Relaxed structures from a DFT study of Ni(Me-amd)2 adsorbed on Al/Ni-terminated NiAl(110) precovered with 21.9 Ni per nm²

They can include metastable forms and reference structures, such as a clean host or a free molecule. Learned potentials proposed many of the starting structures, and made any amorphous part.

A slab (Al56Ni92), relaxed in rev-vdW-DF2 with the first 56 atoms held:
148
Lattice="14.112 0 0 -4.704 11.6418 0 0 0 22.5" pbc="T T F"
Ni 0 0 6
Ni 7.056 0 6
Al 4.704 0.832 6
Al 11.76 0.832 6
Ni 2.352 1.663 6
Ni 9.408 1.663 6
Al 0 2.495 6
Al 7.056 2.495 6
Ni 4.704 3.326 6
Ni 11.76 3.326 6
Al 2.352 4.158 6
Al 9.408 4.158 6
Ni 0 4.989 6
Ni 7.056 4.989 6
Al -2.352 5.821 6
Al 4.704 5.821 6
Ni 2.352 6.652 6
Ni 9.408 6.652 6
Al 0 7.484 6
Al 7.056 7.484 6
Ni -2.352 8.316 6
Ni 4.704 8.316 6
Al 2.352 9.147 6
Al 9.408 9.147 6
Ni 0 9.979 6
Ni 7.056 9.979 6
Al -2.352 10.81 6
Al 4.704 10.81 6
Ni 3.528 0 8.037
Ni 10.584 0 8.037
Al 1.176 0.832 8.037
Al 8.232 0.832 8.037
Ni 5.88 1.663 8.037
Ni 12.936 1.663 8.037
Al 3.528 2.495 8.037
Al 10.584 2.495 8.037
Ni 1.176 3.326 8.037
Ni 8.232 3.326 8.037
Al -1.176 4.158 8.037
Al 5.88 4.158 8.037
Ni 3.528 4.989 8.037
Ni 10.584 4.989 8.037
Al 1.176 5.821 8.037
Al 8.232 5.821 8.037
Ni -1.176 6.652 8.037
Ni 5.88 6.652 8.037
Al 3.528 7.484 8.037
Al 10.584 7.484 8.037
Ni 1.176 8.316 8.037
Ni 8.232 8.316 8.037
Al -1.176 9.147 8.037
Al 5.88 9.147 8.037
Ni -3.528 9.979 8.037
Ni 3.528 9.979 8.037
Al 1.176 10.81 8.037
Al 8.232 10.81 8.037
Al -0.033 2.458 10.039
Al 7.023 2.457 10.039
Ni 4.704 3.326 10.017
Ni 11.76 3.326 10.017
Al 2.385 4.195 10.038
Al 9.441 4.195 10.039
Al -0.015 7.473 10.045
Al 7.041 7.473 10.045
Al -2.337 10.821 10.045
Al 4.719 10.821 10.045
Ni 0.022 0.004 10.126
Ni 7.078 0.004 10.126
Al 4.722 0.821 10.059
Al 11.777 0.821 10.058
Ni 2.323 1.652 10.077
Ni 9.378 1.652 10.077
Ni 0.03 5 10.077
Ni 7.086 5 10.077
Al 4.687 5.832 10.058
Al 11.743 5.832 10.058
Ni 2.33 6.649 10.127
Ni 9.386 6.649 10.126
Ni -2.327 8.344 10.124
Ni 4.729 8.344 10.124
Al 2.352 9.147 10.064
Al 9.408 9.147 10.064
Ni -0.025 9.95 10.123
Ni 7.031 9.95 10.124
Ni 1.176 3.327 11.849
Ni 8.232 3.326 11.85
Ni 3.54 0.009 11.995
Ni 10.598 0.009 11.995
Al 3.511 2.506 12.001
Al 10.567 2.507 12.001
Al -1.159 4.147 12.001
Al 5.897 4.146 12.002
Ni -1.189 6.644 11.995
Ni 5.867 6.644 11.995
Ni 1.144 8.215 11.983
Ni 8.199 8.216 11.983
Ni -3.495 10.08 11.984
Ni 3.56 10.078 11.984
Ni 5.843 1.646 12.117
Ni 12.898 1.649 12.112
Ni 3.565 5.003 12.111
Ni 10.622 5.005 12.114
Al 3.529 7.546 12.101
Al 10.585 7.548 12.101
Al 1.174 10.747 12.1
Al 8.231 10.748 12.101
Al 1.179 0.922 12.356
Al 8.237 0.921 12.355
Al 1.173 5.732 12.355
Al 8.229 5.732 12.355
Al -1.176 9.147 12.43
Al 5.88 9.148 12.431
Ni 4.704 3.326 13.891
Ni 11.76 3.327 13.891
Ni 0.017 3.269 13.969
Ni 7.073 3.268 13.97
Ni 2.335 3.384 13.969
Ni 9.391 3.384 13.969
Ni 3.5 1.397 14.125
Ni 10.557 1.397 14.124
Ni -1.148 5.256 14.124
Ni 5.907 5.256 14.124
Ni 2.315 7.137 14.08
Ni 9.372 7.136 14.079
Ni -2.335 7.195 14.147
Ni -0.002 7.241 14.058
Ni 4.721 7.196 14.148
Ni 7.053 7.241 14.058
Ni -2.349 11.054 14.058
Ni -0.016 11.101 14.147
Ni 4.707 11.054 14.058
Ni 7.04 11.1 14.148
Ni 2.388 11.161 14.077
Ni 9.445 11.158 14.08
Ni -3.538 9.108 14.172
Ni 3.518 9.109 14.173
Ni 1.186 9.187 14.171
Ni 8.242 9.186 14.172
Ni 5.863 1.408 14.574
Ni 12.92 1.408 14.567
Ni 3.544 5.246 14.565
Ni 10.6 5.245 14.57
Ni 1.225 1.419 14.708
Ni 8.282 1.419 14.707
Ni 1.127 5.234 14.707
Ni 8.183 5.234 14.706
Ni -1.176 9.148 14.766
Ni 5.88 9.148 14.767

A slab (Al56Ni92, net moment 6.2 μB), relaxed in rev-vdW-DF2 with the first 56 atoms held:
148
Lattice="14.112 0 0 -4.704 11.6418 0 0 0 22.5" pbc="T T F"
Ni 0 0 6
Ni 7.056 0 6
Al 4.704 0.832 6
Al 11.76 0.832 6
Ni 2.352 1.663 6
Ni 9.408 1.663 6
Al 0 2.495 6
Al 7.056 2.495 6
Ni 4.704 3.326 6
Ni 11.76 3.326 6
Al 2.352 4.158 6
Al 9.408 4.158 6
Ni 0 4.989 6
Ni 7.056 4.989 6
Al -2.352 5.821 6
Al 4.704 5.821 6
Ni 2.352 6.652 6
Ni 9.408 6.652 6
Al 0 7.484 6
Al 7.056 7.484 6
Ni -2.352 8.316 6
Ni 4.704 8.316 6
Al 2.352 9.147 6
Al 9.408 9.147 6
Ni 0 9.979 6
Ni 7.056 9.979 6
Al -2.352 10.81 6
Al 4.704 10.81 6
Ni 3.528 0 8.037
Ni 10.584 0 8.037
Al 1.176 0.832 8.037
Al 8.232 0.832 8.037
Ni 5.88 1.663 8.037
Ni 12.936 1.663 8.037
Al 3.528 2.495 8.037
Al 10.584 2.495 8.037
Ni 1.176 3.326 8.037
Ni 8.232 3.326 8.037
Al -1.176 4.158 8.037
Al 5.88 4.158 8.037
Ni 3.528 4.989 8.037
Ni 10.584 4.989 8.037
Al 1.176 5.821 8.037
Al 8.232 5.821 8.037
Ni -1.176 6.652 8.037
Ni 5.88 6.652 8.037
Al 3.528 7.484 8.037
Al 10.584 7.484 8.037
Ni 1.176 8.316 8.037
Ni 8.232 8.316 8.037
Al -1.176 9.147 8.037
Al 5.88 9.147 8.037
Ni -3.528 9.979 8.037
Ni 3.528 9.979 8.037
Al 1.176 10.81 8.037
Al 8.232 10.81 8.037
Al -0.036 2.453 10.043
Al 7.02 2.453 10.043
Ni 4.704 3.327 10.012
Ni 11.76 3.326 10.012
Al 2.388 4.199 10.043
Al 9.444 4.2 10.043
Al -0.016 7.469 10.046
Al 7.041 7.47 10.046
Al -2.336 10.824 10.046
Al 4.719 10.825 10.046
Ni 0.022 0.003 10.124
Ni 7.078 0.003 10.126
Al 4.723 0.822 10.061
Al 11.779 0.821 10.06
Ni 2.325 1.657 10.075
Ni 9.38 1.657 10.076
Ni 0.027 4.996 10.076
Ni 7.083 4.996 10.075
Al 4.685 5.831 10.061
Al 11.74 5.831 10.061
Ni 9.385 6.649 10.124
Ni 2.33 6.65 10.126
Ni -2.327 8.346 10.12
Ni 4.73 8.346 10.12
Al 2.353 9.147 10.063
Al 9.407 9.147 10.063
Ni -0.025 9.948 10.119
Ni 7.03 9.948 10.121
Ni 1.175 3.325 11.845
Ni 8.233 3.327 11.845
Ni 3.543 0.012 11.996
Ni 10.598 0.013 11.995
Al 3.513 2.512 12.001
Al 10.569 2.513 12.001
Al -1.162 4.14 12.002
Al 5.895 4.139 12.001
Ni -1.19 6.64 11.995
Ni 5.864 6.641 11.996
Ni 1.139 8.21 11.982
Ni 8.196 8.211 11.982
Ni -3.492 10.083 11.982
Ni 3.565 10.084 11.983
Ni 5.839 1.631 12.14
Ni 12.896 1.634 12.137
Ni 3.569 5.019 12.138
Ni 10.623 5.02 12.139
Al 3.529 7.557 12.095
Al 10.586 7.555 12.093
Al 1.175 10.737 12.094
Al 8.23 10.739 12.094
Al 1.188 0.926 12.362
Al 8.244 0.928 12.363
Al 1.165 5.724 12.363
Al 8.219 5.726 12.362
Al -1.176 9.147 12.431
Al 5.88 9.148 12.429
Ni 4.704 3.326 13.898
Ni 11.76 3.326 13.898
Ni 0.018 3.259 13.967
Ni 7.074 3.258 13.966
Ni 2.333 3.393 13.966
Ni 9.39 3.394 13.967
Ni 3.498 1.399 14.123
Ni 10.554 1.399 14.124
Ni -1.146 5.253 14.124
Ni 5.91 5.253 14.123
Ni 2.318 7.122 14.067
Ni 9.374 7.122 14.067
Ni -2.337 7.192 14.142
Ni -0.002 7.24 14.06
Ni 4.719 7.192 14.143
Ni 7.054 7.24 14.061
Ni -2.35 11.053 14.059
Ni -0.014 11.102 14.142
Ni 4.705 11.055 14.061
Ni 7.041 11.101 14.142
Ni 2.385 11.173 14.066
Ni 9.442 11.171 14.068
Ni -3.54 9.108 14.17
Ni 3.515 9.109 14.171
Ni 1.188 9.185 14.17
Ni 8.244 9.185 14.171
Ni 5.858 1.412 14.619
Ni 12.914 1.411 14.615
Ni 3.55 5.24 14.617
Ni 10.606 5.241 14.618
Ni 1.229 1.421 14.729
Ni 8.285 1.421 14.732
Ni 1.123 5.231 14.73
Ni 8.179 5.231 14.73
Ni -1.175 9.147 14.768
Ni 5.879 9.147 14.767

A slab (Al56Ni92), relaxed in rev-vdW-DF2 with the first 56 atoms held:
148
Lattice="14.112 0 0 -4.704 11.6418 0 0 0 22.5" pbc="T T F"
Ni 0 0 6
Ni 7.056 0 6
Al 4.704 0.832 6
Al 11.76 0.832 6
Ni 2.352 1.663 6
Ni 9.408 1.663 6
Al 0 2.495 6
Al 7.056 2.495 6
Ni 4.704 3.326 6
Ni 11.76 3.326 6
Al 2.352 4.158 6
Al 9.408 4.158 6
Ni 0 4.989 6
Ni 7.056 4.989 6
Al -2.352 5.821 6
Al 4.704 5.821 6
Ni 2.352 6.652 6
Ni 9.408 6.652 6
Al 0 7.484 6
Al 7.056 7.484 6
Ni -2.352 8.316 6
Ni 4.704 8.316 6
Al 2.352 9.147 6
Al 9.408 9.147 6
Ni 0 9.979 6
Ni 7.056 9.979 6
Al -2.352 10.81 6
Al 4.704 10.81 6
Ni 3.528 0 8.037
Ni 10.584 0 8.037
Al 1.176 0.832 8.037
Al 8.232 0.832 8.037
Ni 5.88 1.663 8.037
Ni 12.936 1.663 8.037
Al 3.528 2.495 8.037
Al 10.584 2.495 8.037
Ni 1.176 3.326 8.037
Ni 8.232 3.326 8.037
Al -1.176 4.158 8.037
Al 5.88 4.158 8.037
Ni 3.528 4.989 8.037
Ni 10.584 4.989 8.037
Al 1.176 5.821 8.037
Al 8.232 5.821 8.037
Ni -1.176 6.652 8.037
Ni 5.88 6.652 8.037
Al 3.528 7.484 8.037
Al 10.584 7.484 8.037
Ni 1.176 8.316 8.037
Ni 8.232 8.316 8.037
Al -1.176 9.147 8.037
Al 5.88 9.147 8.037
Ni -3.528 9.979 8.037
Ni 3.528 9.979 8.037
Al 1.176 10.81 8.037
Al 8.232 10.81 8.037
Al 4.718 0.843 10.047
Al 11.774 0.843 10.047
Al 2.318 4.119 10.042
Al 9.374 4.119 10.042
Ni 0 4.991 10.015
Ni 7.056 4.991 10.015
Al -2.32 5.858 10.038
Al 4.736 5.858 10.038
Al 2.338 9.135 10.048
Al 9.394 9.135 10.048
Ni 2.373 1.666 10.126
Ni 9.429 1.666 10.126
Al 0.018 2.485 10.06
Al 7.074 2.485 10.06
Ni 4.675 3.316 10.077
Ni 11.731 3.316 10.077
Ni 2.381 6.662 10.076
Ni 9.437 6.662 10.076
Al -0.017 7.496 10.058
Al 7.039 7.496 10.058
Ni -2.373 8.312 10.128
Ni 4.683 8.312 10.128
Ni 0.025 10.008 10.125
Ni 7.081 10.008 10.125
Al -2.352 10.809 10.064
Al 4.704 10.809 10.064
Ni 2.327 11.613 10.122
Ni 9.383 11.613 10.122
Ni 3.528 4.991 11.848
Ni 10.584 4.991 11.848
Ni 3.561 0.1 11.984
Ni 10.617 0.1 11.985
Ni 5.894 1.675 11.996
Ni 12.95 1.675 11.996
Al -1.192 4.17 12.002
Al 5.864 4.17 12.002
Al 1.194 5.808 12.002
Al 8.25 5.808 12.002
Ni 1.162 8.306 11.997
Ni 8.218 8.306 11.997
Ni -3.561 9.879 11.985
Ni 3.495 9.879 11.985
Al 1.173 0.766 12.098
Al 8.229 0.766 12.098
Ni 1.139 3.304 12.126
Ni 8.195 3.304 12.126
Ni -1.138 6.666 12.108
Ni 5.918 6.665 12.108
Al -1.175 9.209 12.104
Al 5.881 9.209 12.104
Al 3.536 2.586 12.357
Al 10.592 2.586 12.357
Al 3.525 7.396 12.362
Al 10.581 7.396 12.362
Al 1.175 10.81 12.432
Al 8.231 10.81 12.432
Ni 0.001 4.992 13.893
Ni 7.057 4.992 13.893
Ni 2.37 4.932 13.97
Ni 9.426 4.932 13.97
Ni 4.686 5.052 13.968
Ni 11.742 5.052 13.968
Ni -0.016 1.128 14.147
Ni 4.707 1.079 14.06
Ni 7.04 1.128 14.147
Ni 11.763 1.079 14.059
Ni 2.387 1.19 14.072
Ni 9.443 1.19 14.072
Ni -1.204 3.064 14.126
Ni 5.852 3.064 14.126
Ni 1.204 6.922 14.124
Ni 8.26 6.923 14.124
Ni -2.389 8.805 14.084
Ni 4.667 8.805 14.085
Ni 2.349 8.909 14.062
Ni 9.405 8.909 14.062
Ni 0.018 8.864 14.152
Ni 7.074 8.864 14.152
Ni -1.186 10.778 14.177
Ni 5.87 10.778 14.177
Ni -3.519 10.855 14.173
Ni 3.537 10.855 14.173
Ni 1.158 3.076 14.591
Ni 8.214 3.076 14.591
Ni -1.16 6.914 14.562
Ni 5.896 6.914 14.562
Ni 3.578 3.086 14.716
Ni 10.634 3.086 14.716
Ni 3.479 6.901 14.715
Ni 10.535 6.901 14.715
Ni 1.177 10.817 14.769
Ni 8.233 10.817 14.769

A slab (Al56Ni92, net moment 6 μB), relaxed in rev-vdW-DF2 with the first 56 atoms held:
148
Lattice="14.112 0 0 -4.704 11.6418 0 0 0 22.5" pbc="T T F"
Ni 0 0 6
Ni 7.056 0 6
Al 4.704 0.832 6
Al 11.76 0.832 6
Ni 2.352 1.663 6
Ni 9.408 1.663 6
Al 0 2.495 6
Al 7.056 2.495 6
Ni 4.704 3.326 6
Ni 11.76 3.326 6
Al 2.352 4.158 6
Al 9.408 4.158 6
Ni 0 4.989 6
Ni 7.056 4.989 6
Al -2.352 5.821 6
Al 4.704 5.821 6
Ni 2.352 6.652 6
Ni 9.408 6.652 6
Al 0 7.484 6
Al 7.056 7.484 6
Ni -2.352 8.316 6
Ni 4.704 8.316 6
Al 2.352 9.147 6
Al 9.408 9.147 6
Ni 0 9.979 6
Ni 7.056 9.979 6
Al -2.352 10.81 6
Al 4.704 10.81 6
Ni 3.528 0 8.037
Ni 10.584 0 8.037
Al 1.176 0.832 8.037
Al 8.232 0.832 8.037
Ni 5.88 1.663 8.037
Ni 12.936 1.663 8.037
Al 3.528 2.495 8.037
Al 10.584 2.495 8.037
Ni 1.176 3.326 8.037
Ni 8.232 3.326 8.037
Al -1.176 4.158 8.037
Al 5.88 4.158 8.037
Ni 3.528 4.989 8.037
Ni 10.584 4.989 8.037
Al 1.176 5.821 8.037
Al 8.232 5.821 8.037
Ni -1.176 6.652 8.037
Ni 5.88 6.652 8.037
Al 3.528 7.484 8.037
Al 10.584 7.484 8.037
Ni 1.176 8.316 8.037
Ni 8.232 8.316 8.037
Al -1.176 9.147 8.037
Al 5.88 9.147 8.037
Ni -3.528 9.979 8.037
Ni 3.528 9.979 8.037
Al 1.176 10.81 8.037
Al 8.232 10.81 8.037
Al -0.035 2.453 10.042
Al 7.021 2.453 10.042
Ni 4.704 3.325 10.013
Ni 11.76 3.325 10.013
Al 2.388 4.199 10.044
Al 9.444 4.199 10.044
Al -0.015 7.47 10.046
Al 7.041 7.47 10.046
Al -2.336 10.824 10.046
Al 4.719 10.824 10.046
Ni 0.022 0.003 10.127
Ni 7.078 0.003 10.126
Al 4.723 0.82 10.06
Al 11.779 0.82 10.06
Ni 2.325 1.656 10.076
Ni 9.381 1.656 10.076
Ni 0.028 4.996 10.076
Ni 7.084 4.996 10.076
Al 4.684 5.83 10.062
Al 11.741 5.83 10.061
Ni 2.33 6.649 10.125
Ni 9.386 6.649 10.125
Ni -2.326 8.345 10.119
Ni 4.73 8.345 10.119
Al 2.352 9.147 10.063
Al 9.408 9.147 10.063
Ni -0.025 9.948 10.122
Ni 7.031 9.948 10.122
Ni 1.176 3.324 11.846
Ni 8.232 3.324 11.846
Ni 3.543 0.011 11.997
Ni 10.599 0.011 11.997
Al 3.513 2.512 12.001
Al 10.569 2.512 12.001
Al -1.161 4.14 12.001
Al 5.895 4.14 12.001
Ni -1.191 6.639 11.996
Ni 5.865 6.639 11.996
Ni 1.141 8.211 11.982
Ni 8.197 8.211 11.982
Ni -3.491 10.082 11.983
Ni 3.564 10.082 11.983
Ni 5.84 1.637 12.13
Ni 12.896 1.637 12.13
Ni 3.569 5.02 12.142
Ni 10.625 5.02 12.142
Al 3.53 7.556 12.093
Al 10.586 7.556 12.093
Al 1.175 10.74 12.097
Al 8.231 10.74 12.097
Al 1.186 0.924 12.362
Al 8.242 0.924 12.362
Al 1.164 5.725 12.358
Al 8.22 5.725 12.358
Al -1.175 9.146 12.429
Al 5.881 9.146 12.43
Ni 4.704 3.323 13.897
Ni 11.76 3.324 13.897
Ni 0.019 3.257 13.966
Ni 7.075 3.257 13.966
Ni 2.335 3.389 13.968
Ni 9.391 3.389 13.967
Ni 3.499 1.395 14.123
Ni 10.555 1.395 14.123
Ni -1.146 5.25 14.124
Ni 5.91 5.25 14.124
Ni 2.319 7.117 14.065
Ni 9.375 7.117 14.065
Ni -2.338 7.187 14.142
Ni -0.001 7.236 14.06
Ni 4.718 7.186 14.142
Ni 7.054 7.236 14.06
Ni -2.349 11.05 14.061
Ni 4.707 11.05 14.061
Ni -0.015 11.096 14.145
Ni 7.041 11.097 14.145
Ni 2.387 11.163 14.073
Ni 9.443 11.163 14.073
Ni -3.539 9.103 14.17
Ni 3.517 9.103 14.17
Ni 1.188 9.18 14.172
Ni 8.244 9.18 14.172
Ni 5.86 1.407 14.603
Ni 12.916 1.407 14.603
Ni 3.55 5.236 14.621
Ni 10.606 5.236 14.622
Ni 1.229 1.417 14.726
Ni 8.285 1.417 14.726
Ni 1.124 5.228 14.725
Ni 8.179 5.228 14.726
Ni -1.176 9.141 14.767
Ni 5.879 9.141 14.767

A slab (Al56C8H18N4Ni93), relaxed in rev-vdW-DF2 with the first 56 atoms held:
179
Lattice="14.112 0 0 -4.704 11.6418 0 0 0 27.5" pbc="T T F"
Ni 0 0 6
Ni 7.056 0 6
Al 4.704 0.832 6
Al 11.76 0.832 6
Ni 2.352 1.663 6
Ni 9.408 1.663 6
Al 0 2.495 6
Al 7.056 2.495 6
Ni 4.704 3.326 6
Ni 11.76 3.326 6
Al 2.352 4.158 6
Al 9.408 4.158 6
Ni 0 4.989 6
Ni 7.056 4.989 6
Al -2.352 5.821 6
Al 4.704 5.821 6
Ni 2.352 6.652 6
Ni 9.408 6.652 6
Al 0 7.484 6
Al 7.056 7.484 6
Ni -2.352 8.316 6
Ni 4.704 8.316 6
Al 2.352 9.147 6
Al 9.408 9.147 6
Ni 0 9.979 6
Ni 7.056 9.979 6
Al -2.352 10.81 6
Al 4.704 10.81 6
Ni 3.528 0 8.037
Ni 10.584 0 8.037
Al 1.176 0.832 8.037
Al 8.232 0.832 8.037
Ni 5.88 1.663 8.037
Ni 12.936 1.663 8.037
Al 3.528 2.495 8.037
Al 10.584 2.495 8.037
Ni 1.176 3.326 8.037
Ni 8.232 3.326 8.037
Al -1.176 4.158 8.037
Al 5.88 4.158 8.037
Ni 3.528 4.989 8.037
Ni 10.584 4.989 8.037
Al 1.176 5.821 8.037
Al 8.232 5.821 8.037
Ni -1.176 6.652 8.037
Ni 5.88 6.652 8.037
Al 3.528 7.484 8.037
Al 10.584 7.484 8.037
Ni 1.176 8.316 8.037
Ni 8.232 8.316 8.037
Al -1.176 9.147 8.037
Al 5.88 9.147 8.037
Ni -3.528 9.979 8.037
Ni 3.528 9.979 8.037
Al 1.176 10.81 8.037
Al 8.232 10.81 8.037
Al -0.028 2.465 10.033
Ni 4.711 3.324 10.008
Ni 11.763 3.329 10.021
Al 9.441 4.191 10.021
Al -2.357 10.805 10.037
Al 4.73 10.833 10.033
Ni 0.013 0.002 10.133
Ni 7.087 0.015 10.081
Al 4.726 0.827 10.056
Al 11.775 0.824 10.055
Ni 2.32 1.646 10.069
Ni 9.371 1.655 10.091
Al 7.025 2.451 10.081
Al 2.382 4.197 10.051
Ni 0.029 5.01 10.088
Ni 7.076 4.989 10.081
Al 4.683 5.823 10.063
Al 11.747 5.835 10.057
Ni 2.319 6.65 10.121
Ni 9.39 6.652 10.122
Al -0.003 7.489 10.103
Al 7.043 7.472 10.051
Ni -2.323 8.336 10.141
Ni 4.731 8.354 10.106
Al 2.342 9.142 10.056
Al 9.41 9.144 10.066
Ni -0.039 9.941 10.075
Ni 7.04 9.952 10.129
Ni 1.163 3.321 11.864
Ni 8.276 3.369 11.865
Ni 3.551 10.114 11.936
Ni -1.188 11.626 11.947
Ni 10.595 0.017 11.994
Al 3.496 2.513 11.977
Al 10.582 2.496 12.021
Al -1.173 4.146 12.02
Al 5.903 4.109 12.013
Ni -1.221 6.645 12.017
Ni 5.871 6.618 11.989
Al 3.545 7.545 12.049
Ni 8.206 8.235 11.989
Ni -3.494 10.038 11.994
Al 1.162 10.736 12.002
Ni 12.917 1.658 12.078
Ni 10.602 4.979 12.075
Al 10.58 7.526 12.132
Ni 1.178 8.309 12.102
Al 8.228 10.759 12.126
Ni 3.562 5.019 12.16
Ni 5.785 1.549 12.256
Al 1.137 5.747 12.325
Al 8.231 5.768 12.312
Al 1.172 0.89 12.355
Al 5.878 9.146 12.4
Al 8.261 1.018 12.475
Al -1.183 9.119 12.624
Ni 7.062 3.112 13.929
Ni 4.684 3.276 13.877
Ni 11.744 3.285 13.918
Ni 2.359 11.177 13.925
Ni 3.484 1.328 14.04
Ni 0.001 3.24 13.983
Ni 2.326 3.338 13.991
Ni 9.355 3.261 14.029
Ni 2.332 7.043 14
Ni 3.514 9.053 14.043
Ni -2.363 10.994 14.012
Ni -0.022 10.986 14.002
Ni 4.687 11.003 14
Ni -1.158 5.244 14.138
Ni 5.91 5.176 14.147
Ni 4.71 7.116 14.115
Ni 9.362 7.106 14.112
Ni -0.006 7.248 14.055
Ni 7.044 7.179 14.058
Ni 9.43 11.101 14.124
Ni 10.515 1.335 14.166
Ni -2.325 7.202 14.203
Ni -3.545 9.076 14.219
Ni 8.222 9.138 14.207
Ni 7.013 11.047 14.179
Ni 12.9 1.357 14.522
Ni 10.578 5.205 14.505
Ni 8.178 5.148 14.622
Ni 3.545 5.18 14.648
Ni 1.257 9.098 14.572
Ni 1.212 1.372 14.691
Ni 1.116 5.199 14.701
Ni 5.848 9.082 14.731
Ni 5.759 1.368 14.761
Ni 8.234 1.298 15.132
Ni -1.173 9.152 15.151
N 1.279 9.133 16.5
Ni 1.207 11.047 16.519
N 5.849 1.326 16.649
N 7.75 0.152 16.68
N -0.617 10.292 16.699
C 7.244 1.424 16.909
H 3.251 8.522 16.85
C -0.099 9.015 16.857
H 2.055 7.231 17.035
H 4.554 10.374 16.972
H 2.584 0.052 17.071
H 3.903 1.961 17.077
H 5.128 3.231 17.237
C 2.245 8.302 17.225
C 4.925 2.163 17.418
H -0.238 6.987 17.524
C -1.694 10.798 17.544
C 4.147 11.261 17.479
H 9.671 0.347 17.576
H 7.448 3.441 17.588
H -2.506 10.061 17.65
H 8.909 2.457 17.79
H -1.69 7.957 17.834
C -0.593 7.984 17.822
C 7.814 2.439 17.85
H 2.196 8.498 18.311
H 5.008 1.952 18.499
H 3.789 10.978 18.486
H -1.308 11.058 18.547
H -0.234 8.195 18.847
H 7.522 2.219 18.894
